Relaxed surfaces of SrLaFeTiO6 (F-43m)

Miller indices refer to the conventional cell with roughly a = 7.9 Å. A slab's termination, or an adsorbate's site, needn't be the most stable one. Unless it was free, the lattice is the bulk crystal's, which may come from another functional.

A (110) slab with O added as an adsorbate (Fe6La6O37Sr6Ti6, net moment 2 μB), relaxed in r2SCAN+U with the first 16 atoms held:
61
Lattice="9.605 0 0 -3.2017 9.0557 0 0 0 23.9258" pbc="T T F"
O 2.425 0.108 6.703
O 3.91 2.205 6.703
O 5.626 4.636 6.702
O 7.11 6.734 6.704
Ti 4.867 3.351 7.662
Ti -1.538 7.88 7.663
O 9.51 0.067 7.792
O 3.105 4.594 7.792
Sr 4.665 0.096 7.946
La 1.955 2.015 7.926
O 6.512 2.188 7.86
Sr 7.866 4.625 7.945
La 5.156 6.543 7.927
O 0.108 6.716 7.86
Fe 8.035 1.11 8.11
Fe 1.631 5.638 8.111
O 0.602 4.107 8.763
O 3.811 8.625 8.844
O 4.122 2.298 9.339
O 5.669 4.585 9.331
O -0.799 9.048 9.288
O 7.197 6.804 9.354
O 8.622 2.071 9.624
O 2.248 6.559 9.672
O -1.562 4.571 10.525
O 1.625 2.35 10.611
La 6.262 2.396 10.611
Ti 0.081 3.437 10.608
Sr -3.069 8.958 10.603
Fe 3.209 1.126 10.747
Sr 3.375 4.443 10.664
Fe 6.472 5.618 10.682
La -0.159 6.928 10.707
Ti 3.228 7.906 10.668
O 1.64 8.961 10.686
O 4.843 6.719 10.753
O 7.374 0.338 11.458
O 0.968 4.864 11.517
O 5.751 4.383 11.941
O 7.212 6.62 11.978
O -0.9 8.977 11.995
O 4.065 2.237 12.117
O -0.497 2.622 12.354
O 2.755 7.182 12.562
Fe 8.097 1.181 12.991
O 3.228 4.685 13.2
Fe 1.661 5.693 13.217
O 0.193 6.86 13.235
La 5.115 6.471 13.399
O 6.125 8.898 13.353
Sr 4.567 0.082 13.534
O 6.5 1.962 13.545
La 1.955 2.47 13.6
Ti 5.06 3.237 13.696
Sr -1.458 4.762 13.675
Ti -1.696 8.122 13.681
O 0.914 4.505 14.301
O 5.756 4.605 14.581
O -2.383 6.808 14.631
O 2.245 0.324 14.654
O 3.964 2.373 14.756

A (110) slab with O added as an adsorbate (Fe6La6O37Sr6Ti6), relaxed in r2SCAN+U with the first 16 atoms held:
61
Lattice="9.605 0 0 -3.2017 9.0557 0 0 0 23.9258" pbc="T T F"
O 2.425 0.108 6.703
O 3.91 2.205 6.703
O 5.626 4.636 6.702
O 7.11 6.734 6.704
Ti 4.867 3.351 7.662
Ti -1.538 7.88 7.663
O 9.51 0.067 7.792
O 3.105 4.594 7.792
Sr 4.665 0.096 7.946
La 1.955 2.015 7.926
O 6.512 2.188 7.86
Sr 7.866 4.625 7.945
La 5.156 6.543 7.927
O 0.108 6.716 7.86
Fe 8.035 1.11 8.11
Fe 1.631 5.638 8.111
O 0.618 4.092 8.737
O 3.796 8.635 8.847
O 4.134 2.301 9.336
O 5.665 4.587 9.327
O -0.8 9.028 9.293
O 7.176 6.809 9.372
O 8.625 2.054 9.626
O 2.214 6.576 9.675
O -1.464 4.547 10.503
O 1.645 2.333 10.586
La 6.253 2.367 10.604
Ti 0.087 3.449 10.602
Sr -3.062 8.991 10.622
Sr 3.363 4.446 10.664
Fe 6.479 5.614 10.702
La -0.128 6.937 10.728
Ti 3.238 7.917 10.654
O 1.618 8.986 10.709
Fe 3.205 1.13 10.75
O 4.755 6.785 10.766
O 7.358 0.363 11.472
O 1.007 4.858 11.526
O 5.759 4.411 11.931
O 7.204 6.641 12.016
O -0.909 8.993 12.016
O 4.06 2.269 12.124
O -0.475 2.619 12.36
O 2.737 7.193 12.615
Fe 8.092 1.201 13.002
O 3.25 4.692 13.214
Fe 1.671 5.697 13.231
O 0.183 6.852 13.244
La 5.092 6.506 13.435
O 6.113 8.909 13.375
Sr 4.566 0.089 13.533
O 6.496 2.003 13.541
La 1.94 2.468 13.592
Ti 5.034 3.254 13.706
Sr -1.455 4.77 13.712
Ti -1.703 8.13 13.695
O 0.921 4.505 14.313
O 5.745 4.628 14.579
O 2.237 0.334 14.665
O -2.39 6.82 14.655
O 3.953 2.383 14.768

A (110) slab with O added as an adsorbate (Fe6La6O37Sr6Ti6, net moment 2 μB), relaxed in r2SCAN+U with the first 16 atoms held:
61
Lattice="9.605 0 0 -3.2017 9.0557 0 0 0 23.9258" pbc="T T F"
O 2.425 0.108 6.703
O 3.91 2.205 6.703
O 5.626 4.636 6.702
O 7.11 6.734 6.704
Ti 4.867 3.351 7.662
Ti -1.538 7.88 7.663
O 9.51 0.067 7.792
O 3.105 4.594 7.792
Sr 4.665 0.096 7.946
La 1.955 2.015 7.926
O 6.512 2.188 7.86
Sr 7.866 4.625 7.945
La 5.156 6.543 7.927
O 0.108 6.716 7.86
Fe 8.035 1.11 8.11
Fe 1.631 5.638 8.111
O 0.599 4.107 8.739
O 3.808 8.62 8.847
O 2.476 0.053 9.328
O 5.59 4.509 9.294
O -2.37 6.891 9.327
O 4.092 2.2 9.375
O 8.615 2.063 9.622
O 2.242 6.55 9.678
O -1.498 4.551 10.524
O 1.631 2.354 10.553
La 6.291 2.416 10.623
Ti 0.088 3.451 10.602
Ti 3.243 7.918 10.648
Sr -3.063 8.985 10.628
Fe 3.221 1.126 10.719
Sr 3.37 4.445 10.661
Fe 6.481 5.643 10.72
La -0.132 6.919 10.726
O 1.634 8.926 10.702
O 4.792 6.775 10.791
O 7.364 0.356 11.473
O 0.992 4.864 11.53
O 2.367 0.049 11.926
O 4.005 2.169 12.022
O 5.715 4.342 12.025
O -2.322 6.766 12.105
O -0.484 2.611 12.349
O 2.767 7.182 12.639
Fe 8.099 1.186 13.008
O 3.254 4.676 13.2
Fe 1.682 5.692 13.237
O 0.187 6.869 13.25
La 5.09 6.511 13.424
O 6.115 8.9 13.398
Sr 4.576 0.099 13.535
O 6.504 2.017 13.524
La 1.935 2.427 13.588
Ti 5.089 3.317 13.709
Sr -1.443 4.768 13.705
Ti -1.704 8.013 13.697
O 0.921 4.505 14.311
O 2.279 0.302 14.563
O 3.951 2.365 14.675
O 5.747 4.631 14.664
O -2.375 6.833 14.771

A (110) slab with O2H added as an adsorbate (Fe6HLa6O38Sr6Ti6, net moment 3 μB), relaxed in r2SCAN+U with the first 16 atoms held:
63
Lattice="9.605 0 0 -3.2017 9.0557 0 0 0 23.9258" pbc="T T F"
O 2.425 0.108 6.703
O 3.91 2.205 6.703
O 5.626 4.636 6.702
O 7.11 6.734 6.704
Ti 4.867 3.351 7.662
Ti -1.538 7.88 7.663
O 9.51 0.067 7.792
O 3.105 4.594 7.792
Sr 4.665 0.096 7.946
La 1.955 2.015 7.926
O 6.512 2.188 7.86
Sr 7.866 4.625 7.945
La 5.156 6.543 7.927
O 0.108 6.716 7.86
Fe 8.035 1.11 8.11
Fe 1.631 5.638 8.111
O 0.641 4.106 8.838
O 3.828 8.64 8.854
O 2.39 0.009 9.288
O 4.061 2.305 9.342
O 5.614 4.513 9.299
O -2.387 6.861 9.338
O 8.62 2.068 9.663
O 2.221 6.576 9.67
O -1.454 4.603 10.542
La 6.198 2.379 10.625
Ti 0.021 3.416 10.618
Sr -3.079 8.945 10.644
O 1.65 9.03 10.626
Fe 3.215 1.108 10.719
Sr 3.349 4.445 10.654
Fe 6.458 5.614 10.729
La -0.179 6.929 10.719
Ti 3.222 7.916 10.655
O 1.59 2.316 10.751
O 4.775 6.775 10.792
O 7.342 0.35 11.556
O 1.002 4.907 11.608
O 5.727 4.294 12.027
O -0.851 8.959 11.999
O 7.225 6.727 12.148
O 4.043 2.185 12.174
O -0.604 2.699 12.417
O 2.656 7.222 12.491
Fe 8.039 1.216 13.081
O 3.226 4.841 13.149
Fe 1.673 5.7 13.144
O 9.458 0.038 13.426
La 1.821 2.096 13.399
La 5.078 6.529 13.419
O 0.177 6.753 13.366
Sr 4.613 0.032 13.518
O 6.412 1.949 13.727
Ti 4.941 3.265 13.725
Sr -1.58 4.719 13.739
Ti -1.65 7.961 13.713
O 0.956 4.337 14.319
O 2.417 0.192 14.608
O 5.652 4.651 14.6
O 3.617 2.689 14.763
O 7.132 6.834 14.764
H 2.502 4.102 15.399
O 1.689 4.668 15.508

A (110) slab with O2H added as an adsorbate (Fe6HLa6O38Sr6Ti6, net moment 1 μB), relaxed in r2SCAN+U with the first 16 atoms held:
63
Lattice="9.605 0 0 -3.2017 9.0557 0 0 0 23.9258" pbc="T T F"
O 2.425 0.108 6.703
O 3.91 2.205 6.703
O 5.626 4.636 6.702
O 7.11 6.734 6.704
Ti 4.867 3.351 7.662
Ti -1.538 7.88 7.663
O 9.51 0.067 7.792
O 3.105 4.594 7.792
Sr 4.665 0.096 7.946
La 1.955 2.015 7.926
O 6.512 2.188 7.86
Sr 7.866 4.625 7.945
La 5.156 6.543 7.927
O 0.108 6.716 7.86
Fe 8.035 1.11 8.11
Fe 1.631 5.638 8.111
O 0.612 4.117 8.808
O 3.8 8.632 8.863
O 2.401 0.002 9.289
O 4.112 2.27 9.336
O 5.585 4.529 9.3
O -2.386 6.851 9.331
O 8.644 2.044 9.644
O 2.231 6.551 9.692
O -1.53 4.499 10.549
La 6.244 2.432 10.61
Ti 0.067 3.445 10.618
Ti 3.249 7.939 10.61
Sr -3.063 8.96 10.637
Fe 3.234 1.116 10.725
O 1.643 2.359 10.672
Sr 3.354 4.431 10.684
Fe 6.457 5.628 10.729
La -0.186 6.951 10.705
O 1.608 8.929 10.702
O 4.766 6.789 10.803
O 7.333 0.375 11.502
O 0.948 4.885 11.597
O -0.905 9.048 12.016
O 4.093 2.219 12.133
O 5.693 4.353 12.06
O -2.338 6.724 12.11
O -0.486 2.638 12.437
O 2.771 7.214 12.685
Fe 8.091 1.177 13.04
Fe 1.676 5.786 13.172
O 3.081 4.697 13.296
O 0.175 6.86 13.257
La 1.91 2.168 13.442
O 6.161 8.937 13.417
La 5.106 6.488 13.458
Sr 4.6 0.071 13.572
O 6.525 1.984 13.681
Ti 5.055 3.214 13.732
Sr -1.546 4.705 13.71
Ti -1.675 7.977 13.695
O 2.327 0.216 14.623
O 3.859 2.397 14.737
O 5.652 4.616 14.658
O 0.822 4.945 14.713
O 7.193 6.776 14.737
O 1.441 3.815 15.372
H 2.373 4.078 15.493

A (110) slab with O2H added as an adsorbate (Fe6HLa6O38Sr6Ti6, net moment 1 μB), relaxed in r2SCAN+U with the first 16 atoms held:
63
Lattice="9.605 0 0 -3.2017 9.0557 0 0 0 23.9258" pbc="T T F"
O 2.425 0.108 6.703
O 3.91 2.205 6.703
O 5.626 4.636 6.702
O 7.11 6.734 6.704
Ti 4.867 3.351 7.662
Ti -1.538 7.88 7.663
O 9.51 0.067 7.792
O 3.105 4.594 7.792
Sr 4.665 0.096 7.946
La 1.955 2.015 7.926
O 6.512 2.188 7.86
Sr 7.866 4.625 7.945
La 5.156 6.543 7.927
O 0.108 6.716 7.86
Fe 8.035 1.11 8.11
Fe 1.631 5.638 8.111
O 0.616 4.098 8.75
O 3.797 8.632 8.822
O 4.123 2.302 9.328
O 5.681 4.57 9.33
O -0.804 9.008 9.296
O 7.19 6.792 9.363
O 8.622 2.07 9.635
O 2.195 6.567 9.69
O 1.644 2.328 10.567
La 6.234 2.341 10.646
Ti 0.08 3.42 10.595
O -1.435 4.572 10.557
Sr -3.058 8.974 10.641
Fe 3.209 1.118 10.727
Sr 3.364 4.425 10.672
Fe 6.471 5.624 10.684
O 4.757 6.774 10.716
La -0.14 6.932 10.714
Ti 3.244 7.907 10.672
O 1.628 8.996 10.692
O 7.392 0.352 11.456
O 1.02 4.847 11.575
O 5.786 4.451 11.925
O 7.186 6.692 11.993
O -0.908 9.035 12.034
O 4.047 2.244 12.104
O -0.429 2.613 12.371
O 2.783 7.235 12.568
Fe 8.099 1.19 13.012
Fe 1.689 5.698 13.151
O 3.319 4.601 13.259
O 0.091 6.831 13.299
O 6.497 2.089 13.398
La 5.098 6.521 13.45
O 6.173 8.954 13.4
Sr 4.624 0.094 13.511
Sr -1.621 4.642 13.535
La 1.905 2.199 13.568
Ti 4.885 3.308 13.707
Ti -1.584 7.965 13.699
O 5.72 4.607 14.592
O 2.317 0.193 14.69
O 1.263 4.336 14.656
O 7.164 6.761 14.653
O 3.955 2.279 14.769
O 0.005 3.987 15.344
H 0.193 4.276 16.245

A (110) slab with O2H added as an adsorbate (Fe6HLa6O38Sr6Ti6, net moment 1 μB), relaxed in r2SCAN+U with the first 16 atoms held:
63
Lattice="9.605 0 0 -3.2017 9.0557 0 0 0 23.9258" pbc="T T F"
O 2.425 0.108 6.703
O 3.91 2.205 6.703
O 5.626 4.636 6.702
O 7.11 6.734 6.704
Ti 4.867 3.351 7.662
Ti -1.538 7.88 7.663
O 9.51 0.067 7.792
O 3.105 4.594 7.792
Sr 4.665 0.096 7.946
La 1.955 2.015 7.926
O 6.512 2.188 7.86
Sr 7.866 4.625 7.945
La 5.156 6.543 7.927
O 0.108 6.716 7.86
Fe 8.035 1.11 8.11
Fe 1.631 5.638 8.111
O 0.615 4.117 8.804
O 3.797 8.627 8.855
O 4.114 2.263 9.336
O 5.594 4.529 9.296
O -2.385 6.855 9.329
O -0.795 9.05 9.298
O 8.639 2.058 9.635
O 2.223 6.555 9.695
O 1.64 2.349 10.644
La 6.23 2.421 10.613
Ti 0.073 3.432 10.616
O -1.506 4.524 10.57
Ti 3.253 7.944 10.604
Sr -3.048 8.972 10.641
Fe 3.218 1.122 10.748
Sr 3.354 4.425 10.66
Fe 6.456 5.637 10.719
La -0.181 6.954 10.71
O 1.617 8.939 10.719
O 4.761 6.781 10.802
O 7.356 0.371 11.474
O 0.954 4.876 11.615
O 5.726 4.347 12.042
O -0.88 9.018 12.041
O 4.068 2.238 12.13
O -2.335 6.746 12.104
O -0.463 2.603 12.415
O 2.773 7.227 12.71
Fe 8.084 1.173 13.025
O 3.165 4.694 13.206
Fe 1.709 5.771 13.171
O 0.225 6.796 13.354
O 6.094 8.889 13.449
Sr -1.577 4.704 13.523
La 5.089 6.483 13.46
Sr 4.566 0.076 13.561
O 6.515 1.986 13.609
La 1.954 2.292 13.557
Ti 5.058 3.233 13.718
Ti -1.743 8.031 13.705
O 2.267 0.263 14.645
O 5.683 4.613 14.639
O 3.909 2.358 14.737
O 1.24 4.557 14.675
O -2.37 6.763 14.732
O 0.021 4.669 15.459
H 0.109 5.532 15.894

A (110) slab with O2H added as an adsorbate (Fe6HLa6O38Sr6Ti6, net moment 1 μB), relaxed in r2SCAN+U with the first 16 atoms held:
63
Lattice="9.605 0 0 -3.2017 9.0557 0 0 0 23.9258" pbc="T T F"
O 2.425 0.108 6.703
O 3.91 2.205 6.703
O 5.626 4.636 6.702
O 7.11 6.734 6.704
Ti 4.867 3.351 7.662
Ti -1.538 7.88 7.663
O 9.51 0.067 7.792
O 3.105 4.594 7.792
Sr 4.665 0.096 7.946
La 1.955 2.015 7.926
O 6.512 2.188 7.86
Sr 7.866 4.625 7.945
La 5.156 6.543 7.927
O 0.108 6.716 7.86
Fe 8.035 1.11 8.11
Fe 1.631 5.638 8.111
O 3.822 8.63 8.792
O 0.617 4.14 8.889
O 2.364 0.012 9.304
O 4.052 2.308 9.328
O 5.603 4.5 9.305
O -2.339 6.804 9.325
O 8.671 2.055 9.66
O 2.221 6.559 9.67
O 1.641 9.015 10.542
La 6.19 2.39 10.602
Ti 0.048 3.398 10.622
Ti 3.227 7.933 10.648
Sr -3.07 8.915 10.629
Fe 3.247 1.101 10.733
Sr 3.323 4.44 10.688
O -1.539 4.462 10.666
Fe 6.434 5.623 10.717
O 4.789 6.795 10.726
La -0.174 6.959 10.705
O 1.638 2.357 10.753
O 7.364 0.402 11.456
O 0.935 4.935 11.671
O 4.103 2.224 12.123
O 5.665 4.368 12.088
O -2.351 6.745 12.069
O -0.857 9.025 12.056
O 2.722 7.249 12.434
O -0.434 2.627 12.532
Fe 8.094 1.155 13.03
Fe 1.639 5.8 13.164
O 2.918 4.578 13.332
O 0.058 6.737 13.334
La 1.955 2.073 13.413
O 6.121 8.875 13.409
Sr 7.924 4.663 13.484
La 5.03 6.473 13.472
O 6.539 1.964 13.693
Ti 5.032 3.134 13.734
Ti -1.722 7.902 13.697
Sr 1.394 8.935 13.983
O 2.25 0.13 14.678
O 3.868 2.245 14.733
O 5.529 4.563 14.671
O 7.123 6.678 14.696
O 1.901 6.477 14.969
O 3.256 6.363 15.444
H 3.359 5.412 15.632

A (110) slab with O2H added as an adsorbate (Fe6HLa6O38Sr6Ti6, net moment 3 μB), relaxed in r2SCAN+U with the first 16 atoms held:
63
Lattice="9.605 0 0 -3.2017 9.0557 0 0 0 23.9258" pbc="T T F"
O 2.425 0.108 6.703
O 3.91 2.205 6.703
O 5.626 4.636 6.702
O 7.11 6.734 6.704
Ti 4.867 3.351 7.662
Ti -1.538 7.88 7.663
O 9.51 0.067 7.792
O 3.105 4.594 7.792
Sr 4.665 0.096 7.946
La 1.955 2.015 7.926
O 6.512 2.188 7.86
Sr 7.866 4.625 7.945
La 5.156 6.543 7.927
O 0.108 6.716 7.86
Fe 8.035 1.11 8.11
Fe 1.631 5.638 8.111
O 3.817 8.629 8.818
O 0.612 4.131 8.863
O 2.372 0.013 9.301
O 4.069 2.302 9.333
O 5.6 4.507 9.302
O -2.354 6.816 9.324
O 8.655 2.05 9.663
O 2.23 6.56 9.662
La 6.212 2.4 10.603
Ti 0.074 3.438 10.635
Ti 3.232 7.937 10.597
Sr -3.063 8.936 10.637
O 1.64 8.999 10.557
Fe 3.252 1.104 10.732
O 1.64 2.353 10.739
Sr 3.325 4.441 10.7
O -1.545 4.467 10.654
Fe 6.433 5.627 10.714
O 4.774 6.791 10.741
La -0.173 6.951 10.707
O 7.34 0.368 11.51
O 0.944 4.935 11.606
O 4.109 2.222 12.129
O 5.666 4.369 12.082
O -2.362 6.755 12.067
O -0.855 9.031 12.054
O -0.429 2.635 12.53
O 2.688 7.199 12.474
Fe 8.106 1.165 13.049
Fe 1.651 5.822 13.162
O 2.873 4.584 13.33
O 0.056 6.716 13.3
La 1.954 2.057 13.421
O 6.159 8.908 13.424
Sr 7.915 4.653 13.488
La 5.049 6.503 13.461
O 6.558 2.006 13.705
Ti 5.029 3.15 13.731
Ti -1.685 7.893 13.693
Sr 1.423 8.95 13.962
O 2.291 0.114 14.679
O 3.869 2.262 14.733
O 5.505 4.594 14.661
O 7.139 6.679 14.691
O 1.922 6.545 14.927
O 3.278 6.468 15.408
H 3.397 5.518 15.597

A (110) slab with O2H added as an adsorbate (Fe6HLa6O38Sr6Ti6, net moment 3 μB), relaxed in r2SCAN+U with the first 16 atoms held:
63
Lattice="9.605 0 0 -3.2017 9.0557 0 0 0 23.9258" pbc="T T F"
O 2.425 0.108 6.703
O 3.91 2.205 6.703
O 5.626 4.636 6.702
O 7.11 6.734 6.704
Ti 4.867 3.351 7.662
Ti -1.538 7.88 7.663
O 9.51 0.067 7.792
O 3.105 4.594 7.792
Sr 4.665 0.096 7.946
La 1.955 2.015 7.926
O 6.512 2.188 7.86
Sr 7.866 4.625 7.945
La 5.156 6.543 7.927
O 0.108 6.716 7.86
Fe 8.035 1.11 8.11
Fe 1.631 5.638 8.111
O 0.622 4.101 8.785
O 3.833 8.628 8.829
O 4.078 2.317 9.344
O 5.68 4.548 9.314
O -0.795 9.035 9.287
O 7.175 6.816 9.365
O 8.593 2.104 9.635
O 2.237 6.577 9.666
O -1.497 4.679 10.511
La 6.246 2.372 10.645
Ti 0.048 3.444 10.61
Sr 3.373 4.446 10.631
Sr -3.068 8.967 10.631
O 1.686 9.039 10.643
Fe 3.223 1.114 10.716
O 1.562 2.295 10.68
Fe 6.474 5.632 10.671
O 4.851 6.717 10.736
La -0.171 6.908 10.712
Ti 3.237 7.909 10.682
O 7.406 0.335 11.49
O 1.005 4.852 11.537
O 5.849 4.428 11.885
O 7.22 6.717 12.006
O -0.855 8.972 11.981
O 4.01 2.212 12.157
O -0.605 2.717 12.358
O 2.757 7.26 12.481
Fe 8.035 1.228 13.045
O 3.42 4.764 13.099
Fe 1.702 5.654 13.155
O 0.111 6.81 13.316
O 9.49 0.104 13.382
La 1.746 2.043 13.42
La 5.136 6.561 13.369
Sr 4.673 0.081 13.478
O 6.393 2.011 13.535
Ti 4.743 3.381 13.711
Sr -1.613 4.663 13.721
Ti -1.494 7.915 13.677
O 0.878 4.198 14.394
O 2.464 0.168 14.614
O 5.687 4.636 14.556
O 7.139 6.829 14.662
O 3.555 2.71 14.818
O 1.755 4.877 15.35
H 2.514 4.235 15.375

A (110) slab with O2H added as an adsorbate (Fe6HLa6O38Sr6Ti6, net moment 3 μB), relaxed in r2SCAN+U with the first 16 atoms held:
63
Lattice="9.605 0 0 -3.2017 9.0557 0 0 0 23.9258" pbc="T T F"
O 2.425 0.108 6.703
O 3.91 2.205 6.703
O 5.626 4.636 6.702
O 7.11 6.734 6.704
Ti 4.867 3.351 7.662
Ti -1.538 7.88 7.663
O 9.51 0.067 7.792
O 3.105 4.594 7.792
Sr 4.665 0.096 7.946
La 1.955 2.015 7.926
O 6.512 2.188 7.86
Sr 7.866 4.625 7.945
La 5.156 6.543 7.927
O 0.108 6.716 7.86
Fe 8.035 1.11 8.11
Fe 1.631 5.638 8.111
O 0.592 4.121 8.77
O 3.807 8.618 8.823
O 4.123 2.298 9.337
O 5.68 4.568 9.336
O -2.395 6.801 9.346
O -0.789 9.022 9.292
O 8.609 2.093 9.624
O 2.233 6.551 9.685
O 1.616 2.342 10.552
Ti 0.069 3.417 10.592
O -1.546 4.592 10.571
Sr -3.057 8.962 10.618
Fe 3.216 1.12 10.723
La 6.252 2.387 10.657
Sr 3.38 4.424 10.681
Fe 6.468 5.629 10.669
O 4.845 6.719 10.709
La -0.168 6.927 10.691
Ti 3.247 7.898 10.666
O 1.645 8.968 10.701
O 7.401 0.329 11.432
O 0.991 4.841 11.555
O 5.748 4.438 11.932
O 7.205 6.678 11.954
O -0.924 9.054 12.008
O 4.02 2.248 12.102
O -0.466 2.591 12.339
O 2.813 7.199 12.532
Fe 8.091 1.157 12.994
Fe 1.676 5.689 13.127
O 0.102 6.865 13.242
O 6.489 2.045 13.403
O 3.275 4.593 13.359
La 5.13 6.485 13.408
O 6.175 8.94 13.379
Sr 4.625 0.08 13.505
La 1.873 2.19 13.545
Sr -1.589 4.626 13.642
Ti 4.906 3.282 13.703
Ti -1.575 7.957 13.667
O 0.8 4.406 14.483
O 5.725 4.578 14.606
O 7.182 6.742 14.619
O 2.319 0.186 14.656
O 3.961 2.267 14.76
H 2.497 4.142 15.359
O 1.593 3.808 15.546

A (110) slab with O2H added as an adsorbate (Fe6HLa6O38Sr6Ti6, net moment 1 μB), relaxed in r2SCAN+U with the first 16 atoms held:
63
Lattice="9.605 0 0 -3.2017 9.0557 0 0 0 23.9258" pbc="T T F"
O 2.425 0.108 6.703
O 3.91 2.205 6.703
O 5.626 4.636 6.702
O 7.11 6.734 6.704
Ti 4.867 3.351 7.662
Ti -1.538 7.88 7.663
O 9.51 0.067 7.792
O 3.105 4.594 7.792
Sr 4.665 0.096 7.946
La 1.955 2.015 7.926
O 6.512 2.188 7.86
Sr 7.866 4.625 7.945
La 5.156 6.543 7.927
O 0.108 6.716 7.86
Fe 8.035 1.11 8.11
Fe 1.631 5.638 8.111
O 0.608 4.102 8.782
O 3.807 8.658 8.893
O 4.106 2.276 9.334
O 5.611 4.522 9.297
O -2.367 6.854 9.325
O -0.79 9.041 9.298
O 8.621 2.065 9.657
O 2.224 6.547 9.694
O 1.622 2.343 10.622
La 6.227 2.415 10.614
Ti 0.082 3.445 10.56
O -1.464 4.568 10.56
Sr -3.068 8.97 10.632
Fe 3.215 1.123 10.738
Sr 3.39 4.418 10.692
Fe 6.476 5.637 10.718
La -0.184 6.955 10.693
Ti 3.215 7.877 10.684
O 1.607 8.946 10.72
O 4.789 6.79 10.758
O 7.345 0.378 11.553
O 0.997 4.855 11.579
O 5.752 4.374 12.023
O -0.925 9.054 12.034
O 4.072 2.232 12.107
O -2.365 6.797 12.1
O -0.491 2.628 12.46
O 2.786 7.206 12.563
Fe 8.068 1.245 12.996
Fe 1.696 5.677 13.15
O 9.273 0.057 13.431
O 3.304 4.614 13.37
La 5.141 6.558 13.44
O 0.123 6.841 13.355
Sr 4.671 0.126 13.518
O 6.583 2.082 13.521
La 1.888 2.169 13.567
Ti 4.9 3.381 13.698
Sr -1.592 4.642 13.745
Ti -1.463 7.888 13.667
O 0.839 4.402 14.515
O 2.347 0.205 14.63
O 3.999 2.284 14.738
O 5.728 4.633 14.658
O 7.098 6.895 14.699
H 2.543 4.142 15.372
O 1.643 3.816 15.576

A (110) slab with O2H added as an adsorbate (Fe6HLa6O38Sr6Ti6, net moment 1 μB), relaxed in r2SCAN+U with the first 16 atoms held:
63
Lattice="9.605 0 0 -3.2017 9.0557 0 0 0 23.9258" pbc="T T F"
O 2.425 0.108 6.703
O 3.91 2.205 6.703
O 5.626 4.636 6.702
O 7.11 6.734 6.704
Ti 4.867 3.351 7.662
Ti -1.538 7.88 7.663
O 9.51 0.067 7.792
O 3.105 4.594 7.792
Sr 4.665 0.096 7.946
La 1.955 2.015 7.926
O 6.512 2.188 7.86
Sr 7.866 4.625 7.945
La 5.156 6.543 7.927
O 0.108 6.716 7.86
Fe 8.035 1.11 8.11
Fe 1.631 5.638 8.111
O 0.612 4.097 8.741
O 3.791 8.633 8.818
O 4.134 2.302 9.333
O 5.683 4.57 9.334
O -0.797 9.012 9.295
O 7.195 6.793 9.365
O 8.619 2.07 9.631
O 2.193 6.567 9.69
O 1.646 2.336 10.549
O -1.435 4.57 10.548
La 6.242 2.353 10.647
Ti 0.079 3.423 10.587
Sr -3.063 8.975 10.631
Fe 3.209 1.125 10.726
Sr 3.375 4.43 10.678
Fe 6.478 5.622 10.694
O 4.761 6.779 10.703
La -0.142 6.935 10.712
Ti 3.245 7.906 10.671
O 1.623 8.993 10.715
O 7.386 0.356 11.444
O 1.033 4.842 11.567
O 5.769 4.458 11.936
O 2.27 0.005 12.023
O 7.188 6.684 12.001
O 4.029 2.267 12.11
O -0.439 2.59 12.354
O 2.799 7.224 12.568
Fe 8.092 1.175 13.003
Fe 1.687 5.699 13.139
O 0.089 6.863 13.253
O 6.499 2.079 13.411
O 3.303 4.617 13.369
O 6.16 8.94 13.397
Sr 4.62 0.093 13.509
La 1.872 2.201 13.537
La 5.116 6.512 13.458
Ti 4.905 3.29 13.717
Sr -1.577 4.638 13.68
Ti -1.581 7.968 13.686
O 0.821 4.409 14.49
O 5.732 4.595 14.613
O 2.313 0.207 14.662
O 7.18 6.76 14.654
O 3.968 2.279 14.778
H 2.525 4.139 15.36
O 1.619 3.813 15.555

A (110) slab with O2H added as an adsorbate (Fe6HLa6O38Sr6Ti6, net moment 1 μB), relaxed in r2SCAN+U with the first 16 atoms held:
63
Lattice="9.605 0 0 -3.2017 9.0557 0 0 0 23.9258" pbc="T T F"
O 2.425 0.108 6.703
O 3.91 2.205 6.703
O 5.626 4.636 6.702
O 7.11 6.734 6.704
Ti 4.867 3.351 7.662
Ti -1.538 7.88 7.663
O 9.51 0.067 7.792
O 3.105 4.594 7.792
Sr 4.665 0.096 7.946
La 1.955 2.015 7.926
O 6.512 2.188 7.86
Sr 7.866 4.625 7.945
La 5.156 6.543 7.927
O 0.108 6.716 7.86
Fe 8.035 1.11 8.11
Fe 1.631 5.638 8.111
O 0.599 4.114 8.751
O 3.806 8.617 8.814
O 2.48 0.038 9.332
O 5.601 4.491 9.296
O -2.354 6.882 9.322
O 4.079 2.205 9.375
O 8.608 2.083 9.624
O 2.217 6.55 9.69
O 1.616 2.341 10.533
Ti 0.074 3.424 10.589
O -1.471 4.579 10.556
Sr -3.062 8.971 10.63
Fe 3.223 1.121 10.705
La 6.276 2.397 10.656
Sr 3.38 4.432 10.674
Fe 6.472 5.636 10.709
O 4.793 6.763 10.732
La -0.153 6.908 10.708
Ti 3.248 7.909 10.668
O 1.648 8.956 10.707
O 7.401 0.354 11.435
O 1.018 4.846 11.569
O 2.36 0.076 11.934
O 3.964 2.183 12.016
O 5.725 4.369 12.029
O -2.358 6.79 12.086
O -0.478 2.6 12.347
O 2.828 7.22 12.583
Fe 8.085 1.164 13.006
Fe 1.695 5.702 13.138
O 0.105 6.868 13.257
O 6.482 2.051 13.42
O 3.306 4.611 13.354
La 5.115 6.512 13.434
O 6.163 8.944 13.409
Sr 4.61 0.094 13.517
La 1.867 2.19 13.555
Ti 4.955 3.345 13.711
Sr -1.57 4.628 13.678
Ti -1.612 7.882 13.694
O 0.819 4.426 14.497
O 2.319 0.198 14.581
O 3.947 2.266 14.68
O 5.72 4.587 14.692
O 7.197 6.757 14.747
H 2.522 4.144 15.35
O 1.617 3.828 15.557
